Relaxed crystal structures

Cu5Sn7 (I4mm), relaxed in r2SCAN:
{"group": "I4mm", "cell": {"a": 8.705, "c": 6.427}, "sites": [["Cu", "2a", 0, 0, 0], ["Cu", "8d", 0.224, 0, 0.2725], ["Sn", "2a", 0, 0, 0.5829], ["Sn", "4b", 0, 0.5, 0.0118], ["Sn", "8c", 0.2191, 0.2191, 0.9461]]}

Cu3Sn4 (C2/m), relaxed in r2SCAN:
{"group": "C2/m", "cell": {"a": 12.5, "b": 4.225, "c": 5.472, "beta": 107.55}, "sites": [["Cu", "2a", 0, 0, 0], ["Cu", "4i", 0.2135, 0, 0.3467], ["Sn", "4i", 0.1742, 0, 0.8187], ["Sn", "4i", 0.4345, 0, 0.6866]]}

Cu19Sn16 (P1), relaxed in r2SCAN:
{"group": "P1", "cell": {"a": 7.267, "b": 9.827, "c": 9.845, "alpha": 118.04, "beta": 90.05, "gamma": 90.08}, "sites": [["Cu", "1a", 0, 0, 0], ["Cu", "1a", 0.0025, 0.7449, 0.7588], ["Cu", "1a", 0.0037, 0.4957, 0.5024], ["Cu", "1a", 0.0051, 0.2571, 0.2478], ["Cu", "1a", 0.1588, 0.2504, 0.0022], ["Cu", "1a", 0.4726, 0.372, 0.1321], ["Cu", "1a", 0.4722, 0.1282, 0.8762], ["Cu", "1a", 0.4892, 0.8785, 0.6212], ["Cu", "1a", 0.4925, 0.6286, 0.3777], ["Cu", "1a", 0.5004, 0.3776, 0.6224], ["Cu", "1a", 0.5027, 0.1226, 0.3825], ["Cu", "1a", 0.5182, 0.6285, 0.8721], ["Cu", "1a", 0.519, 0.8711, 0.1317], ["Cu", "1a", 0.6582, 0.8755, 0.3813], ["Cu", "1a", 0.8355, 0.7501, 0.9983], ["Cu", "1a", 0.9765, 0.752, 0.2483], ["Cu", "1a", 0.9782, 1.0014, 0.5045], ["Cu", "1a", 0.9953, 0.4999, 0.0024], ["Cu", "1a", 0.9982, 0.2463, 0.7563], ["Sn", "1a", 0.1534, 0.9823, 0.7343], ["Sn", "1a", 0.1546, 0.5213, 0.2688], ["Sn", "1a", 0.1671, 0.2465, 0.5016], ["Sn", "1a", 0.1938, 0.7502, 0.0046], ["Sn", "1a", 0.2998, 0.8767, 0.374], ["Sn", "1a", 0.3319, 0.3901, 0.8681], ["Sn", "1a", 0.336, 0.6264, 0.6287], ["Sn", "1a", 0.341, 0.1114, 0.1347], ["Sn", "1a", 0.6525, 0.5979, 0.1181], ["Sn", "1a", 0.6561, 0.1436, 0.6484], ["Sn", "1a", 0.6542, 0.8886, 0.8682], ["Sn", "1a", 0.6616, 0.3755, 0.3738], ["Sn", "1a", 0.8, 0.2488, 0.0039], ["Sn", "1a", 0.832, 0.7393, 0.5147], ["Sn", "1a", 0.8398, 0.4809, 0.7344], ["Sn", "1a", 0.8433, 0.0255, 0.2605]]}
